Relaxed structures from a DFT study of CHF2 adsorbed on Rh(111)

They can include metastable forms and reference structures, such as a clean host or a free molecule. Learned potentials proposed many of the starting structures, and made any amorphous part.

A slab (CF2HRh64), relaxed in rev-vdW-DF2 with the first 32 atoms held:
68
Lattice="10.7803 0 0 -5.3901 9.336 0 0 0 22.5" pbc="T T F"
Rh 0 1.556 6
Rh 2.695 1.556 6
Rh 5.39 1.556 6
Rh 8.085 1.556 6
Rh -1.347 3.89 6
Rh 1.347 3.89 6
Rh 4.043 3.89 6
Rh 6.738 3.89 6
Rh -2.695 6.224 6
Rh 0 6.224 6
Rh 2.695 6.224 6
Rh 5.39 6.224 6
Rh -4.043 8.558 6
Rh -1.348 8.558 6
Rh 1.348 8.558 6
Rh 4.043 8.558 6
Rh 1.347 0.778 8.2
Rh 4.043 0.778 8.2
Rh 6.738 0.778 8.2
Rh 9.433 0.778 8.2
Rh 0 3.112 8.2
Rh 2.695 3.112 8.2
Rh 5.39 3.112 8.2
Rh 8.085 3.112 8.2
Rh -1.347 5.446 8.2
Rh 1.347 5.446 8.2
Rh 4.043 5.446 8.2
Rh 6.738 5.446 8.2
Rh -2.695 7.78 8.2
Rh 0 7.78 8.2
Rh 2.695 7.78 8.2
Rh 5.39 7.78 8.2
Rh 2.689 0.004 10.364
Rh 5.387 0.009 10.366
Rh 8.076 0.008 10.366
Rh 10.773 0.004 10.364
Rh 1.341 2.339 10.365
Rh 4.042 2.341 10.366
Rh 6.733 2.348 10.375
Rh 9.422 2.341 10.363
Rh -0.012 4.673 10.367
Rh 2.696 4.67 10.372
Rh 5.394 4.667 10.377
Rh 8.071 4.665 10.374
Rh -1.36 7 10.371
Rh 1.341 7.006 10.364
Rh 4.039 7.001 10.366
Rh 6.733 7 10.364
Rh -0.008 1.56 12.529
Rh 2.684 1.559 12.528
Rh 5.379 1.558 12.526
Rh 8.082 1.558 12.528
Rh -1.35 3.89 12.528
Rh 1.334 3.896 12.531
Rh 4.025 3.896 12.535
Rh -2.703 6.234 12.531
Rh -0.006 6.231 12.531
Rh 2.68 6.234 12.531
Rh 5.373 6.245 12.524
Rh -4.05 8.569 12.527
Rh -1.353 8.566 12.532
Rh 1.339 8.563 12.53
Rh 4.032 8.566 12.53
Rh 6.724 3.9 12.686
C 6.643 4.012 14.718
H 7.169 3.164 15.189
F 5.342 4.008 15.195
F 7.217 5.176 15.202

A slab (CF2HRh64), relaxed in rev-vdW-DF2 with the first 32 atoms held:
68
Lattice="10.7803 0 0 -5.3901 9.336 0 0 0 22.5" pbc="T T F"
Rh 0 1.556 6
Rh 2.695 1.556 6
Rh 5.39 1.556 6
Rh 8.085 1.556 6
Rh -1.347 3.89 6
Rh 1.347 3.89 6
Rh 4.043 3.89 6
Rh 6.738 3.89 6
Rh -2.695 6.224 6
Rh 0 6.224 6
Rh 2.695 6.224 6
Rh 5.39 6.224 6
Rh -4.043 8.558 6
Rh -1.348 8.558 6
Rh 1.348 8.558 6
Rh 4.043 8.558 6
Rh 1.347 0.778 8.2
Rh 4.043 0.778 8.2
Rh 6.738 0.778 8.2
Rh 9.433 0.778 8.2
Rh 0 3.112 8.2
Rh 2.695 3.112 8.2
Rh 5.39 3.112 8.2
Rh 8.085 3.112 8.2
Rh -1.347 5.446 8.2
Rh 1.347 5.446 8.2
Rh 4.043 5.446 8.2
Rh 6.738 5.446 8.2
Rh -2.695 7.78 8.2
Rh 0 7.78 8.2
Rh 2.695 7.78 8.2
Rh 5.39 7.78 8.2
Rh 2.688 0.004 10.364
Rh 5.389 0.005 10.364
Rh 8.081 0.014 10.374
Rh 10.769 0.006 10.363
Rh 1.336 2.338 10.366
Rh 4.042 2.337 10.366
Rh 6.74 2.331 10.377
Rh 9.418 2.331 10.375
Rh -0.01 4.666 10.366
Rh 2.688 4.672 10.364
Rh 5.389 4.666 10.371
Rh 8.079 4.665 10.366
Rh -1.354 7.005 10.364
Rh 1.343 7.013 10.371
Rh 4.033 7.01 10.367
Rh 6.73 7.005 10.365
Rh -0.003 1.558 12.528
Rh 2.683 1.562 12.53
Rh 5.364 1.561 12.524
Rh -1.355 3.899 12.526
Rh 1.339 3.895 12.531
Rh 4.027 3.898 12.531
Rh 6.724 3.903 12.534
Rh -2.703 6.232 12.528
Rh -0.009 6.225 12.532
Rh 2.686 6.226 12.531
Rh 5.379 6.232 12.531
Rh -4.05 8.563 12.529
Rh -1.36 8.559 12.527
Rh 1.335 8.559 12.532
Rh 4.042 8.559 12.528
Rh 8.071 1.562 12.685
C 7.943 1.566 14.719
F 7.259 0.463 15.202
H 8.945 1.563 15.183
F 7.265 2.672 15.203

A slab (CF2HRh64), relaxed in rev-vdW-DF2 with the first 32 atoms held:
68
Lattice="10.7803 0 0 -5.3901 9.336 0 0 0 22.5" pbc="T T F"
Rh 0 1.556 6
Rh 2.695 1.556 6
Rh 5.39 1.556 6
Rh 8.085 1.556 6
Rh -1.347 3.89 6
Rh 1.347 3.89 6
Rh 4.043 3.89 6
Rh 6.738 3.89 6
Rh -2.695 6.224 6
Rh 0 6.224 6
Rh 2.695 6.224 6
Rh 5.39 6.224 6
Rh -4.043 8.558 6
Rh -1.348 8.558 6
Rh 1.348 8.558 6
Rh 4.043 8.558 6
Rh 1.347 0.778 8.2
Rh 4.043 0.778 8.2
Rh 6.738 0.778 8.2
Rh 9.433 0.778 8.2
Rh 0 3.112 8.2
Rh 2.695 3.112 8.2
Rh 5.39 3.112 8.2
Rh 8.085 3.112 8.2
Rh -1.347 5.446 8.2
Rh 1.347 5.446 8.2
Rh 4.043 5.446 8.2
Rh 6.738 5.446 8.2
Rh -2.695 7.78 8.2
Rh 0 7.78 8.2
Rh 2.695 7.78 8.2
Rh 5.39 7.78 8.2
Rh 2.69 0.003 10.364
Rh 5.386 0.011 10.372
Rh 8.076 0.008 10.367
Rh 10.774 0.002 10.365
Rh 1.342 2.338 10.364
Rh 4.043 2.338 10.366
Rh 6.734 2.349 10.376
Rh 9.423 2.34 10.363
Rh -0.014 4.669 10.371
Rh 2.696 4.67 10.366
Rh 5.393 4.667 10.376
Rh 8.071 4.666 10.374
Rh -1.355 7 10.366
Rh 1.342 7.004 10.364
Rh 4.04 7 10.366
Rh 6.733 7 10.364
Rh 8.087 1.546 12.525
Rh -0.004 1.558 12.527
Rh 2.684 1.557 12.528
Rh 5.378 1.554 12.534
Rh -1.348 3.893 12.533
Rh 1.342 3.894 12.531
Rh 4.027 3.895 12.527
Rh -2.706 6.234 12.527
Rh -0.006 6.229 12.531
Rh 2.685 6.229 12.532
Rh 5.381 6.234 12.528
Rh -4.051 8.563 12.529
Rh -1.356 8.557 12.533
Rh 1.34 8.556 12.531
Rh 4.035 8.559 12.531
Rh 6.731 3.887 12.686
C 6.76 3.773 14.719
F 6.03 2.693 15.19
F 8.041 3.608 15.217
H 6.34 4.682 15.183
